Relaxed structures: P213 CoSi(100) on P-6m2 WC(10-10)

2 cells of CoSi(100) on 5 of WC(10-10), with [01-1] along [1-21-6]; the film is strained by +5.0% and +2.4% in the plane and −2.1% along its normal. The learned potential PET-MAD placed the film on the substrate, for up to three pairs of terminations. DFT then relaxed up to 6 Å on each side of the interface, with the rest of the substrate held and the rest of the film rigid, and the same atoms of each slab alone.

The interface (25 C, 24 Co, 24 Si and 25 W atoms), relaxed in r2SCAN+rVV10:
98
Lattice="-5.6658 2.9049 0 -2.8329 -5.8098 0 0 0 38.4" pbc="T T F"
W -5.668 -2.905 7.419
W -2.835 -2.905 7.419
W -5.668 0 7.419
W -2.835 0 7.419
W -0.002 0 7.419
C -4.253 -4.358 8.145
C -7.086 -1.453 8.145
C -4.253 -1.453 8.145
C -1.42 -1.453 8.145
C -4.253 1.452 8.145
W -2.834 -4.357 9.85
W -5.667 -1.452 9.85
W -2.834 -1.452 9.85
W -5.667 1.452 9.85
W -2.834 1.452 9.85
C -7.087 -2.905 10.706
C -4.254 -2.905 10.706
C -1.421 -2.905 10.706
C -4.254 0 10.706
C -1.421 0 10.706
W -5.666 -2.905 12.38
W -2.833 -2.905 12.38
W -5.666 0 12.38
W -2.833 0 12.38
W 0 0 12.38
C -4.249 -4.357 13.219
C -7.082 -1.452 13.219
C -4.249 -1.452 13.219
C -1.416 -1.452 13.219
C -4.249 1.452 13.219
W -5.662 -4.356 14.902
W -2.835 -4.361 14.899
W -5.67 -1.456 14.893
W -2.832 -1.448 14.887
W -5.663 1.447 14.89
C -7.084 -2.91 15.748
C -4.255 -2.898 15.74
C -1.429 -2.904 15.716
C -4.236 -0.002 15.707
C -1.403 -0.01 15.738
W -5.675 -2.878 17.449
W -2.849 -2.902 17.391
W -5.651 0.008 17.358
W -2.834 -0.032 17.396
W -5.667 2.898 17.428
C -4.218 -4.341 18.156
C -7.119 -1.442 18.184
C -4.236 -1.416 18.192
C -4.252 1.413 18.177
C -1.407 -1.463 18.27
Co -2.825 -4.346 19.637
Co -4.316 -0.016 19.637
Si -5.37 -4.245 19.694
Si -6.779 0.133 19.68
Si -3.6 -2.127 20.281
Si -5.003 2.212 20.339
Co -6.051 -2.099 20.4
Co -1.78 -0.602 20.368
Co -4.4 -3.865 21.672
Co -5.84 0.473 21.687
Si -2.03 -4.038 21.773
Si -3.457 0.29 21.755
Si -5.147 -1.801 22.517
Si -0.902 -0.343 22.514
Co -6.931 -3.369 22.582
Co -2.691 -1.899 22.581
Co -2.891 -4.409 23.811
Co -4.305 -0.05 23.808
Si -5.237 -4.24 23.864
Si -6.658 0.12 23.866
Si -3.568 -2.124 24.668
Co -6.024 -2.013 24.712
Co -1.775 -0.561 24.712
Si -4.984 2.233 24.668
Co -4.418 -3.873 25.944
Co -5.834 0.485 25.944
Si -2.058 -4.019 25.992
Si -3.474 0.338 25.992
Co -6.934 -3.365 26.841
Co -2.685 -1.913 26.841
Si -5.146 -1.791 26.794
Si -0.897 -0.338 26.794
Co -2.879 -4.42 28.051
Si -5.25 -4.259 28.139
Co -4.296 -0.063 28.051
Si -6.667 0.099 28.139
Si -3.573 -2.144 28.918
Co -6.016 -1.993 28.921
Co -1.767 -0.541 28.921
Si -4.989 2.214 28.918
Co -4.399 -3.919 30.181
Co -5.815 0.438 30.181
Si -2.044 -4.045 30.409
Si -3.461 0.312 30.409
Co -6.96 -3.306 30.937
Co -2.711 -1.854 30.937
Si -5.055 -1.805 31.001
Si -0.806 -0.352 31.001

The strained slab of P213 CoSi(100) alone (24 Co and 24 Si atoms), relaxed in r2SCAN+rVV10:
48
Lattice="-5.6658 2.9049 0 -2.8329 -5.8098 0 0 0 25.6" pbc="T T F"
Si -5.35 -4.359 7.147
Si -6.766 -0.002 7.146
Co -2.938 -4.384 7.193
Co -4.354 -0.027 7.193
Si -3.584 -2.173 7.712
Si -5 2.184 7.712
Co -6.021 -2.096 7.915
Co -1.772 -0.643 7.915
Si -2.064 -4.071 9.217
Co -4.455 -3.909 9.188
Si -3.48 0.286 9.217
Co -5.871 0.448 9.188
Co -6.944 -3.395 10.037
Co -2.695 -1.943 10.037
Si -5.143 -1.819 9.984
Si -0.894 -0.367 9.984
Co -2.889 -4.433 11.29
Si -5.252 -4.278 11.341
Co -4.305 -0.076 11.29
Si -6.668 0.08 11.341
Si -3.573 -2.157 12.138
Si -4.989 2.2 12.138
Co -6.03 -2.046 12.182
Co -1.78 -0.593 12.182
Co -4.423 -3.906 13.414
Co -5.839 0.452 13.414
Si -2.063 -4.052 13.462
Si -3.479 0.305 13.462
Co -6.939 -3.398 14.311
Co -2.69 -1.946 14.311
Si -5.152 -1.823 14.265
Si -0.902 -0.371 14.265
Co -2.885 -4.453 15.521
Co -4.301 -0.096 15.521
Si -5.256 -4.292 15.61
Si -6.672 0.066 15.61
Si -3.578 -2.176 16.389
Co -6.022 -2.026 16.391
Co -1.772 -0.573 16.391
Si -4.995 2.181 16.389
Co -4.404 -3.952 17.652
Co -5.821 0.405 17.652
Si -2.049 -4.078 17.879
Si -3.466 0.28 17.879
Co -6.965 -3.339 18.407
Co -2.716 -1.887 18.407
Si -5.06 -1.838 18.471
Si -0.811 -0.385 18.471
